Relaxed structures from a DFT study of Sc(MeCp)3 adsorbed on hydroxylated α-Al2O3(0001), with 15.3 bridging OH per nm²

They can include metastable forms and reference structures, such as a clean host or a free molecule. Learned potentials proposed many of the starting structures, and made any amorphous part.

The free adsorbate (C18H21Sc), relaxed in r2SCAN+rVV10:
40
C18H21Sc
Sc -0.037 0.073 0.223
C 1.413 2.247 -0.301
C 0.74 1.881 -1.483
C 1.364 1.519 -2.793
C -0.65 2.022 -1.234
C -0.824 2.443 0.1
C 0.459 2.556 0.686
H 2.483 2.225 -0.159
H 1.461 2.4 -3.434
H 2.364 1.102 -2.663
H 0.762 0.791 -3.34
H -1.43 1.854 -1.96
H -1.76 2.661 0.587
H 0.668 2.863 1.702
C -2.68 0.12 -0.116
C -2.428 -0.242 1.222
C -2.883 0.484 2.446
C -1.749 -1.488 1.197
C -1.565 -1.869 -0.147
C -2.121 -0.855 -0.963
H -3.163 1.031 -0.433
H -3.029 1.548 2.255
H -3.838 0.085 2.802
H -2.17 0.383 3.267
H -1.451 -2.049 2.07
H -1.103 -2.778 -0.498
H -2.145 -0.851 -2.043
C 2.395 -0.53 0.052
C 1.757 -1.779 -0.167
C 1.817 -2.581 -1.427
C 1.16 -2.159 1.049
C 1.374 -1.14 1.997
C 2.166 -0.139 1.387
H 2.985 -0.001 -0.68
H 2.74 -3.167 -1.472
H 1.801 -1.944 -2.315
H 0.985 -3.283 -1.5
H 0.575 -3.053 1.203
H 1.026 -1.138 3.02
H 2.532 0.756 1.864

A slab (Al49C18H42O84Sc), relaxed in r2SCAN+rVV10 with the first 35 atoms held:
194
Lattice="12.5758 0 0 -6.2879 10.891 0 0 0 31" pbc="T T F"
Al 0.001 0 5
Al 8.085 1.556 5
Al 3.594 3.112 5
Al -0.897 4.668 5
Al 7.187 6.224 5
Al 2.696 7.78 5
Al -1.796 9.335 5
O 11.002 0.59 5.137
O 1.299 1.069 5.137
O 3.871 1.453 5.137
O 6.511 2.146 5.137
O 9.383 2.625 5.137
O -0.621 3.009 5.137
O 2.019 3.702 5.137
O 4.892 4.181 5.137
O 7.464 4.565 5.137
O -2.472 5.258 5.137
O 0.401 5.737 5.137
O 2.972 6.121 5.137
O 5.612 6.814 5.137
O -4.091 7.293 5.137
O -1.519 7.677 5.137
O 1.121 8.369 5.137
O 3.994 8.848 5.137
O 6.565 9.233 5.137
O -3.37 9.925 5.137
O -0.498 10.404 5.137
O 2.074 10.789 5.137
Al 5.391 1.038 6.002
Al 0.899 2.594 6.002
Al 8.984 4.149 6.002
Al 4.492 5.705 6.002
Al 0.001 7.261 6.002
Al -4.49 8.817 6.002
Al 3.594 10.373 6.002
Al 2.696 0.519 6.281
Al 10.78 2.074 6.281
Al 6.288 3.631 6.281
Al 1.798 5.187 6.281
Al -2.695 6.744 6.28
Al 5.391 8.298 6.281
Al 0.899 9.854 6.28
O 4.277 0.067 7.28
O 6.789 0.559 7.277
O 9.597 0.934 7.28
O -0.218 1.624 7.284
O 2.296 2.115 7.279
O 5.106 2.488 7.28
O 7.869 3.176 7.282
O 10.38 3.671 7.282
O 0.612 4.044 7.281
O 3.379 4.731 7.281
O 5.894 5.224 7.278
O 8.699 5.599 7.28
O -1.115 6.289 7.28
O 1.4 6.78 7.276
O 4.21 7.154 7.278
O 6.97 7.847 7.278
O -3.092 8.34 7.275
O -0.282 8.712 7.277
O 2.481 9.399 7.28
O 4.992 9.896 7.277
O -4.775 10.271 7.278
Al 8.083 1.554 8.149
Al -0.899 4.67 8.148
Al 2.7 7.774 8.15
Al 3.594 3.11 8.153
Al 7.187 6.227 8.152
Al -1.796 9.334 8.151
Al -6.287 10.89 8.152
Al 5.384 1.036 8.612
Al 0.894 2.596 8.614
Al 8.98 4.151 8.61
Al 4.496 5.701 8.614
Al 0.001 7.264 8.607
Al -4.493 8.824 8.612
Al 3.593 10.367 8.61
O 8.358 0.112 9.461
O 11.181 0.479 9.467
O 1.105 0.968 9.469
O 3.866 1.678 9.466
O 6.692 2.026 9.471
O 9.188 2.52 9.475
O -0.633 3.239 9.474
O 2.202 3.592 9.466
O 4.71 4.073 9.472
O 7.468 4.774 9.473
O -2.293 5.153 9.476
O 0.219 5.632 9.461
O 2.976 6.339 9.463
O 5.805 6.691 9.465
O 8.299 7.189 9.455
O -1.519 7.906 9.452
O 1.316 8.249 9.459
O 3.815 8.739 9.466
O 6.561 9.461 9.458
O -3.183 9.821 9.463
O -0.679 10.297 9.464
Al 2.691 0.521 10.395
Al 10.769 2.074 10.375
Al 6.293 3.623 10.398
Al 1.804 5.183 10.39
Al -2.692 6.778 10.386
Al 5.403 8.291 10.383
Al 0.904 9.831 10.386
Al 12.548 0.029 10.727
Al 8.044 1.531 10.72
Al 3.573 3.131 10.726
Al -0.909 4.709 10.711
Al 7.194 6.226 10.725
Al 2.688 7.79 10.721
Al -1.805 9.368 10.725
O -0.263 8.856 11.54
O 4.076 0.003 11.623
O 6.925 0.41 11.606
H 4.815 0.636 11.632
O 9.605 1.111 11.557
O -0.448 1.569 11.619
O 2.426 2.012 11.592
H 0.31 2.178 11.645
O 5.113 2.655 11.575
O 10.472 3.621 11.625
O 0.61 4.212 11.571
O 3.17 4.651 11.63
O 6.073 5.102 11.62
O 8.737 5.896 11.629
O -1.302 6.232 11.611
O 1.553 6.665 11.605
H -0.549 6.848 11.615
O 4.23 7.315 11.566
O 6.779 7.77 11.594
O -2.958 8.265 11.579
H 7.534 8.384 11.604
O 2.281 9.308 11.624
O 5.146 9.781 11.618
H 3.039 9.915 11.649
O -4.771 10.449 11.561
O 7.645 3.036 11.657
H 8.486 3.506 11.684
H 3.917 5.273 11.656
H 9.153 5.055 11.841
H 1.925 6.392 12.448
H -2.717 7.897 12.432
H 5.543 9.499 12.446
H 7.273 0.128 12.455
H 9.801 1.26 12.481
H 2.712 1.765 12.473
H 5.269 2.917 12.482
H -1.727 3.326 12.46
H 0.783 4.456 12.48
H 6.447 4.859 12.471
H 4.401 7.556 12.476
H -0.051 8.99 12.465
H -4.582 10.583 12.49
H 7.737 7.065 13.524
H -1.48 10.076 13.579
H 0.325 0.526 13.809
H -1.304 7.386 13.893
H -2.581 5.527 14.07
H 2.936 0.569 14.473
C -1.323 9.541 14.508
C 7.764 7.15 14.601
C -1.283 8.134 14.676
C 0.739 0.376 14.799
H 8.973 4.386 14.934
C -3.041 5.319 15.039
H 6.181 8.666 15.028
C 2.113 0.305 15.127
C 6.928 7.978 15.391
C 8.614 6.417 15.462
Sc -3.395 8.872 15.671
H -2.252 5.136 15.77
C -1.231 10.131 15.787
H 11.483 0.233 16.042
C -0.012 0.266 15.98
H 5.032 0.3 15.994
C -1.17 7.873 16.064
H -1.105 6.899 16.524
C 2.192 0.146 16.555
C 7.278 7.788 16.744
C 8.335 6.839 16.786
C -1.139 9.105 16.757
C 0.867 0.123 17.06
H 3.066 0.331 17.168
H 6.828 8.279 17.592
H 8.819 6.465 17.678
C -0.99 9.284 18.234
C 0.491 0.016 18.501
H 0.064 9.383 18.507
H -1.5 10.182 18.587
H 5.828 10.387 18.633
H -1.389 8.429 18.783
H 0.379 1.006 18.954
H -5.036 10.375 19.077

A slab (Al49C18H42O84Sc), relaxed in r2SCAN+rVV10 with the first 35 atoms held:
194
Lattice="12.5758 0 0 -6.2879 10.891 0 0 0 31" pbc="T T F"
Al 0.001 0 5
Al 8.085 1.556 5
Al 3.594 3.112 5
Al -0.897 4.668 5
Al 7.187 6.224 5
Al 2.696 7.78 5
Al -1.796 9.335 5
O 11.002 0.59 5.137
O 1.299 1.069 5.137
O 3.871 1.453 5.137
O 6.511 2.146 5.137
O 9.383 2.625 5.137
O -0.621 3.009 5.137
O 2.019 3.702 5.137
O 4.892 4.181 5.137
O 7.464 4.565 5.137
O -2.472 5.258 5.137
O 0.401 5.737 5.137
O 2.972 6.121 5.137
O 5.612 6.814 5.137
O -4.091 7.293 5.137
O -1.519 7.677 5.137
O 1.121 8.369 5.137
O 3.994 8.848 5.137
O 6.565 9.233 5.137
O -3.37 9.925 5.137
O -0.498 10.404 5.137
O 2.074 10.789 5.137
Al 5.391 1.038 6.002
Al 0.899 2.594 6.002
Al 8.984 4.149 6.002
Al 4.492 5.705 6.002
Al 0.001 7.261 6.002
Al -4.49 8.817 6.002
Al 3.594 10.373 6.002
Al 2.696 0.518 6.282
Al 10.779 2.073 6.28
Al 6.289 3.631 6.28
Al 1.798 5.187 6.281
Al -2.694 6.744 6.281
Al 5.391 8.299 6.282
Al 0.898 9.854 6.281
O 4.275 0.065 7.28
O 6.787 0.558 7.274
O 9.597 0.931 7.276
O -0.218 1.622 7.282
O 2.296 2.115 7.278
O 5.106 2.49 7.274
O 7.869 3.179 7.277
O 10.383 3.669 7.279
O 0.612 4.044 7.281
O 3.379 4.733 7.279
O 5.894 5.23 7.278
O 8.703 5.602 7.278
O -1.112 6.287 7.284
O 1.399 6.779 7.281
O 4.209 7.156 7.278
O 6.971 7.848 7.282
O -3.091 8.34 7.279
O -0.284 8.709 7.279
O 2.478 9.398 7.28
O 4.992 9.893 7.279
O -4.777 10.271 7.282
Al 8.083 1.553 8.145
Al 3.595 3.109 8.147
Al 12.574 -0.001 8.155
Al -0.899 4.664 8.15
Al 7.193 6.227 8.152
Al 2.697 7.777 8.151
Al -1.795 9.335 8.154
Al 5.387 1.034 8.61
Al 0.895 2.593 8.608
Al 8.982 4.151 8.607
Al 4.499 5.709 8.608
Al -0.003 7.259 8.614
Al -4.491 8.824 8.618
Al 3.585 10.37 8.613
O 8.35 0.115 9.456
O 11.18 0.475 9.467
O 1.101 0.975 9.476
O 3.874 1.678 9.46
O 6.694 2.039 9.455
O 9.19 2.515 9.455
O -0.624 3.223 9.48
O 2.205 3.596 9.46
O 4.717 4.077 9.46
O 7.47 4.796 9.459
O -2.284 5.145 9.466
O 0.221 5.62 9.478
O 2.978 6.344 9.46
O 5.8 6.707 9.47
O 8.303 7.191 9.469
O -1.521 7.897 9.467
O 1.303 8.248 9.471
O 3.805 8.742 9.466
O 6.566 9.461 9.473
O -3.193 9.82 9.474
O -0.684 10.293 9.459
Al 2.689 0.536 10.414
Al 10.745 2.057 10.383
Al 6.307 3.639 10.382
Al 1.82 5.183 10.367
Al -2.687 6.742 10.395
Al 5.389 8.3 10.394
Al 0.894 9.846 10.397
Al 12.553 0.025 10.728
Al 8.043 1.565 10.712
Al 3.623 3.122 10.714
Al -0.918 4.676 10.717
Al 7.171 6.253 10.723
Al 2.67 7.797 10.723
Al -1.822 9.365 10.724
O 4.07 0.001 11.608
O 6.912 0.442 11.582
H 4.812 0.629 11.627
O 9.57 1.086 11.554
O 2.504 2.022 11.623
O 5.151 2.655 11.556
O 7.681 3.108 11.604
O 10.506 3.559 11.588
H 8.447 3.708 11.615
O 0.629 4.145 11.607
O 3.183 4.646 11.612
O 6.046 5.115 11.597
H 3.927 5.273 11.634
O 8.709 5.775 11.575
O -1.306 6.191 11.633
O 1.551 6.636 11.608
O 4.21 7.321 11.571
O 6.765 7.769 11.635
O -2.941 8.225 11.611
O -0.285 8.876 11.576
O 2.26 9.309 11.628
O 5.138 9.779 11.61
O -4.779 10.484 11.604
O -0.509 1.514 11.659
H 1.7 2.555 11.659
H -0.566 6.821 11.659
H 7.513 8.388 11.675
H 3.002 9.934 11.663
H 0.087 2.261 11.768
H 6.414 4.83 12.436
H 1.962 6.371 12.435
H 5.528 9.51 12.446
H 7.201 0.229 12.473
H 9.758 1.262 12.475
H 5.254 2.852 12.488
H -1.799 3.314 12.474
H 0.754 4.521 12.482
H 8.866 6.051 12.478
H 4.368 7.587 12.477
H -2.564 7.97 12.457
H -0.111 9.141 12.48
H -4.609 10.87 12.466
H 7.215 2.303 13.59
H 2.918 2.788 13.76
H 3.164 0.061 13.889
H 5.098 0.673 13.87
H 4.567 5.505 13.909
H 5.879 6.663 14.051
C 6.936 1.769 14.491
C 5.813 0.914 14.641
C 5.087 6.162 14.615
C 2.952 2.68 14.837
H -4.612 10.767 14.826
C 2.746 0.104 14.898
H 4.369 6.922 14.937
H 7.587 4.64 15.063
C 2.927 1.445 15.525
H -3.097 10.191 15.488
H 2.881 4.777 15.569
C 7.648 1.761 15.704
C 2.929 3.724 15.794
C 5.634 5.431 15.802
H 8.543 2.328 15.911
C 6.868 4.725 15.867
C 5.821 0.429 15.968
Sc 5.222 2.846 16.102
H -1.172 10.63 16.405
C 6.953 0.967 16.637
C 2.991 1.731 16.903
C 2.966 3.14 17.077
C 5.042 5.348 17.075
C 7.019 4.218 17.176
H 4.08 5.759 17.34
H 7.869 3.682 17.564
H 2.999 0.996 17.698
C 5.867 4.571 17.912
C 7.374 0.655 18.037
H 2.951 3.659 18.023
H 1.679 10.627 18.07
H 7.988 1.45 18.46
H 6.514 0.505 18.694
H 5.682 4.336 18.951

A slab (Al49C18H42O84Sc), relaxed in r2SCAN+rVV10 with the first 35 atoms held:
194
Lattice="12.5758 0 0 -6.2879 10.891 0 0 0 31" pbc="T T F"
Al 0.001 0 5
Al 8.085 1.556 5
Al 3.594 3.112 5
Al -0.897 4.668 5
Al 7.187 6.224 5
Al 2.696 7.78 5
Al -1.796 9.335 5
O 11.002 0.59 5.137
O 1.299 1.069 5.137
O 3.871 1.453 5.137
O 6.511 2.146 5.137
O 9.383 2.625 5.137
O -0.621 3.009 5.137
O 2.019 3.702 5.137
O 4.892 4.181 5.137
O 7.464 4.565 5.137
O -2.472 5.258 5.137
O 0.401 5.737 5.137
O 2.972 6.121 5.137
O 5.612 6.814 5.137
O -4.091 7.293 5.137
O -1.519 7.677 5.137
O 1.121 8.369 5.137
O 3.994 8.848 5.137
O 6.565 9.233 5.137
O -3.37 9.925 5.137
O -0.498 10.404 5.137
O 2.074 10.789 5.137
Al 5.391 1.038 6.002
Al 0.899 2.594 6.002
Al 8.984 4.149 6.002
Al 4.492 5.705 6.002
Al 0.001 7.261 6.002
Al -4.49 8.817 6.002
Al 3.594 10.373 6.002
Al 2.696 0.519 6.281
Al 10.78 2.075 6.28
Al 6.289 3.631 6.281
Al 1.797 5.187 6.281
Al -2.694 6.743 6.281
Al 5.39 8.299 6.281
Al 0.899 9.854 6.281
O 4.275 0.066 7.282
O 6.788 0.56 7.278
O 9.598 0.933 7.279
O -0.215 1.621 7.279
O 2.298 2.115 7.278
O 5.107 2.489 7.28
O 7.868 3.177 7.281
O 10.382 3.671 7.278
O 0.615 4.044 7.278
O 3.377 4.733 7.281
O 5.89 5.227 7.278
O 8.699 5.6 7.278
O -1.116 6.289 7.281
O 1.399 6.782 7.278
O 4.207 7.156 7.279
O 6.97 7.845 7.279
O -3.092 8.339 7.278
O -0.284 8.712 7.28
O 2.478 9.4 7.28
O 4.992 9.894 7.277
O -4.775 10.268 7.279
Al -0.897 4.666 8.148
Al 7.188 6.223 8.148
Al -6.287 10.889 8.149
Al 8.085 1.553 8.152
Al 3.595 3.11 8.152
Al 2.695 7.778 8.151
Al -1.796 9.334 8.153
Al 5.389 1.037 8.613
Al 0.897 2.593 8.61
Al 8.979 4.149 8.611
Al 4.488 5.706 8.611
Al -0.004 7.262 8.612
Al -4.493 8.818 8.611
Al 3.59 10.374 8.612
O 8.354 0.119 9.457
O 11.191 0.478 9.462
O 1.116 0.964 9.466
O 3.87 1.677 9.465
O 6.694 2.034 9.471
O 9.196 2.519 9.467
O -0.623 3.231 9.461
O 2.203 3.588 9.47
O 4.705 4.076 9.467
O 7.46 4.788 9.463
O -2.293 5.145 9.472
O 0.215 5.63 9.462
O 2.97 6.344 9.464
O 5.793 6.703 9.464
O 8.297 7.189 9.463
O -1.523 7.899 9.466
O 1.303 8.255 9.469
O 3.806 8.745 9.466
O 6.563 9.456 9.463
O -3.186 9.812 9.469
O -0.684 10.3 9.469
Al 2.699 0.516 10.386
Al 10.78 2.072 10.386
Al 6.288 3.629 10.388
Al 1.798 5.184 10.385
Al -2.699 6.741 10.394
Al 5.388 8.299 10.387
Al 0.9 9.854 10.39
Al 12.558 0.019 10.718
Al 8.066 1.576 10.725
Al 3.572 3.131 10.724
Al -0.916 4.684 10.713
Al 7.157 6.246 10.713
Al 2.671 7.798 10.723
Al -1.818 9.352 10.726
O 9.613 1.091 11.54
O 6.943 0.446 11.616
O -0.411 1.545 11.621
O 2.451 1.997 11.618
H 0.341 2.162 11.636
O 5.114 2.655 11.571
O 7.667 3.104 11.632
O -2.044 3.558 11.607
H 8.415 3.726 11.635
O 0.621 4.208 11.564
O 3.171 4.652 11.63
O 6.033 5.113 11.605
H 3.926 5.266 11.65
O 8.689 5.782 11.58
O -1.312 6.208 11.616
O 1.55 6.663 11.614
H -0.565 6.83 11.641
O 4.213 7.326 11.569
O 6.759 7.767 11.623
O -2.944 8.222 11.613
H 7.512 8.381 11.646
O -0.275 8.878 11.571
O 2.272 9.32 11.626
O 5.141 9.786 11.611
H 3.027 9.932 11.641
O -4.766 10.433 11.565
O -2.218 10.876 11.63
H 4.826 0.596 11.652
H 7.332 0.171 12.45
H 2.865 1.696 12.431
H -1.672 3.258 12.44
H 6.429 4.844 12.437
H 1.959 6.37 12.433
H 5.527 9.5 12.442
H 9.793 1.186 12.475
H 5.28 2.918 12.475
H 0.774 4.489 12.466
H 8.771 6.11 12.479
H 4.38 7.586 12.474
H -2.583 7.948 12.46
H -0.109 9.137 12.477
H -4.59 10.675 12.473
H -2.277 5.38 13.467
H 9.066 2.699 13.714
H 11.479 1.489 13.85
H 1.785 4.117 14.216
H 0.792 5.586 14.327
H 7.99 4.469 14.55
C -2.605 5.484 14.493
C 9.496 2.223 14.583
C 10.763 1.587 14.659
C 1.449 4.91 14.888
C 8.757 5.032 15.062
H 2.335 5.489 15.164
H -0.935 6.643 15.379
C -1.88 6.143 15.512
H 0.937 2.157 15.751
C 8.887 2.119 15.851
C 10.893 1.051 15.957
H 7.909 2.486 16.121
Sc -1.77 3.718 16.103
C 0.774 4.345 16.099
H 11.754 0.521 16.336
C 0.609 2.965 16.388
C 8.757 5.334 16.435
C 9.757 1.398 16.711
C -2.608 6.025 16.714
H 6.917 4.379 17.001
C 0.263 5.064 17.199
H 0.222 6.139 17.282
C 7.652 5.074 17.408
C -0.015 2.844 17.647
H 7.123 5.999 17.651
H -2.324 6.424 17.677
H 8.785 0.136 18.144
C 9.46 0.997 18.12
C -0.254 4.15 18.135
H -0.248 1.926 18.162
H 8.02 4.661 18.351
H 10.365 0.715 18.659
H 8.97 1.799 18.678
H -0.713 4.399 19.082

A slab (Al49C18H42O84Sc), relaxed in r2SCAN+rVV10 with the first 35 atoms held:
194
Lattice="12.5758 0 0 -6.2879 10.891 0 0 0 31" pbc="T T F"
Al 0.001 0 5
Al 8.085 1.556 5
Al 3.594 3.112 5
Al -0.897 4.668 5
Al 7.187 6.224 5
Al 2.696 7.78 5
Al -1.796 9.335 5
O 11.002 0.59 5.137
O 1.299 1.069 5.137
O 3.871 1.453 5.137
O 6.511 2.146 5.137
O 9.383 2.625 5.137
O -0.621 3.009 5.137
O 2.019 3.702 5.137
O 4.892 4.181 5.137
O 7.464 4.565 5.137
O -2.472 5.258 5.137
O 0.401 5.737 5.137
O 2.972 6.121 5.137
O 5.612 6.814 5.137
O -4.091 7.293 5.137
O -1.519 7.677 5.137
O 1.121 8.369 5.137
O 3.994 8.848 5.137
O 6.565 9.233 5.137
O -3.37 9.925 5.137
O -0.498 10.404 5.137
O 2.074 10.789 5.137
Al 5.391 1.038 6.002
Al 0.899 2.594 6.002
Al 8.984 4.149 6.002
Al 4.492 5.705 6.002
Al 0.001 7.261 6.002
Al -4.49 8.817 6.002
Al 3.594 10.373 6.002
Al 2.695 0.519 6.281
Al 10.78 2.075 6.281
Al 6.289 3.631 6.28
Al 1.797 5.187 6.281
Al -2.694 6.743 6.281
Al 5.39 8.299 6.281
Al 0.899 9.854 6.281
O 4.275 0.066 7.282
O 6.789 0.559 7.278
O 9.598 0.933 7.279
O -0.216 1.621 7.282
O 2.297 2.114 7.278
O 5.106 2.489 7.279
O 7.868 3.177 7.281
O 10.382 3.67 7.278
O 0.615 4.044 7.279
O 3.377 4.733 7.279
O 5.891 5.227 7.278
O 8.699 5.601 7.278
O -1.114 6.289 7.28
O 1.399 6.783 7.277
O 4.208 7.156 7.279
O 6.97 7.846 7.28
O -3.092 8.339 7.278
O -0.284 8.713 7.279
O 2.479 9.401 7.28
O 4.992 9.894 7.279
O -4.775 10.268 7.281
Al 3.594 3.111 8.148
Al 7.187 6.224 8.149
Al 8.087 1.554 8.15
Al -0.897 4.667 8.15
Al 2.696 7.778 8.151
Al -1.795 9.334 8.152
Al -6.287 10.889 8.154
Al 5.387 1.038 8.611
Al 0.894 2.593 8.612
Al 8.982 4.15 8.61
Al 4.489 5.708 8.611
Al -0.002 7.262 8.61
Al -4.495 8.82 8.613
Al 3.592 10.372 8.613
O 8.36 0.121 9.463
O 11.186 0.478 9.47
O 1.112 0.964 9.469
O 3.869 1.676 9.465
O 6.693 2.034 9.469
O 9.196 2.52 9.467
O -0.623 3.232 9.466
O 2.201 3.588 9.467
O 4.706 4.076 9.463
O 7.463 4.788 9.463
O -2.286 5.146 9.462
O 0.214 5.632 9.465
O 2.967 6.342 9.46
O 5.798 6.702 9.469
O 8.3 7.189 9.463
O -1.52 7.902 9.462
O 1.304 8.257 9.466
O 3.806 8.742 9.466
O 6.563 9.455 9.469
O -3.187 9.814 9.471
O -0.685 10.3 9.468
Al 2.695 0.518 10.389
Al 10.781 2.072 10.391
Al 6.29 3.631 10.384
Al 1.794 5.185 10.386
Al -2.69 6.743 10.381
Al 5.388 8.296 10.396
Al 0.899 9.851 10.386
Al 12.554 0.019 10.728
Al 8.062 1.571 10.72
Al 3.572 3.13 10.715
Al -0.921 4.687 10.721
Al 7.173 6.246 10.718
Al 2.671 7.799 10.723
Al -1.818 9.356 10.726
O 6.937 0.444 11.61
H 4.83 0.599 11.644
O 9.602 1.1 11.57
O -0.426 1.541 11.632
O 2.451 2.002 11.615
O 5.114 2.662 11.571
O 7.669 3.1 11.624
O -2.054 3.559 11.604
H 8.433 3.703 11.607
O 0.619 4.212 11.573
O 3.178 4.658 11.611
O 6.04 5.116 11.602
H 3.921 5.285 11.595
O 8.716 5.772 11.557
O -1.32 6.21 11.623
O 1.548 6.666 11.611
H -0.566 6.823 11.649
O 4.211 7.324 11.562
O 6.77 7.763 11.632
O -2.941 8.223 11.613
O -0.276 8.879 11.567
O 2.269 9.321 11.626
O 5.136 9.779 11.608
O -4.767 10.437 11.573
O -2.216 10.88 11.632
H 0.322 2.161 11.66
H 7.521 8.381 11.653
H 3.027 9.93 11.65
H 7.333 0.148 12.433
H 2.856 1.707 12.434
H 6.402 4.845 12.45
H -2.547 7.93 12.439
H 9.777 1.348 12.477
H 5.267 2.926 12.478
H -1.692 3.3 12.454
H 0.768 4.496 12.475
H 8.922 6.008 12.461
H 1.93 6.409 12.454
H 4.35 7.512 12.492
H -0.102 9.119 12.477
H 5.483 9.497 12.457
H -4.606 10.697 12.479
H 8.16 4.471 13.592
H 3.909 5.1 13.72
H 6.001 6.788 13.679
H 6.742 2.031 14.011
H 5.308 1.024 14.167
C 5.37 6.582 14.532
C 8.235 4.772 14.627
C 4.26 5.697 14.551
H 8.085 6.998 14.591
C 6.165 1.421 14.717
H 6.799 0.574 14.994
C 8.243 6.087 15.151
H 3.697 2.89 15.38
H 8.544 2.813 15.606
C 8.445 3.881 15.7
C 3.67 5.774 15.826
C 5.475 7.16 15.816
C 5.732 2.175 15.938
C 4.495 2.854 16.108
Sc 6.119 4.751 16.069
H 6.202 7.892 16.131
H 2.814 5.206 16.157
C 8.383 6.013 16.548
C 4.429 6.649 16.63
C 8.499 4.636 16.889
H -4.265 8.112 16.994
C 6.453 2.323 17.14
H 7.441 1.936 17.331
C 4.473 3.423 17.401
C -4.087 7.162 17.499
H 3.657 3.965 17.85
H 8.659 4.249 17.886
H -3.088 7.208 17.94
C 5.703 3.121 18.026
C 4.132 7.057 18.037
H 3.464 7.923 18.058
H 7.778 7.085 18.328
H 3.642 6.258 18.597
H 5.04 7.34 18.574
H 5.991 3.404 19.029

The free adsorbate (C18H21Sc), relaxed in r2SCAN+rVV10:
40
C18H21Sc
Sc 0.164 -0.039 -0.496
C 2.371 1.191 -0.497
C 2.425 0.263 0.566
C 2.582 0.578 2.019
C 2.351 -1.031 -0.004
C 2.264 -0.898 -1.411
C 2.268 0.48 -1.713
H 2.378 2.265 -0.388
H 3.608 0.391 2.345
H 2.36 1.625 2.226
H 1.93 -0.035 2.645
H 2.385 -1.957 0.55
H 2.212 -1.705 -2.125
H 2.199 0.916 -2.699
C -0.828 -2.083 0.506
C -0.408 -2.519 -0.773
C 0.526 -3.644 -1.069
C -1.139 -1.776 -1.726
C -2.056 -0.937 -1.044
C -1.865 -1.127 0.339
H -0.459 -2.463 1.449
H 0.89 -3.604 -2.096
H 1.388 -3.666 -0.402
H 0.006 -4.599 -0.95
H -1.045 -1.875 -2.799
H -2.765 -0.265 -1.497
H -2.409 -0.634 1.128
C -0.43 2.098 0.526
C -1.748 1.984 1.04
C -2.107 1.821 2.479
C -2.646 2.095 -0.031
C -1.909 2.261 -1.211
C -0.534 2.28 -0.895
H 0.442 2.301 1.132
H -2.155 2.791 2.986
H -1.371 1.218 3.015
H -3.085 1.351 2.599
H -3.72 1.984 0.04
H -2.319 2.349 -2.209
H 0.253 2.616 -1.556
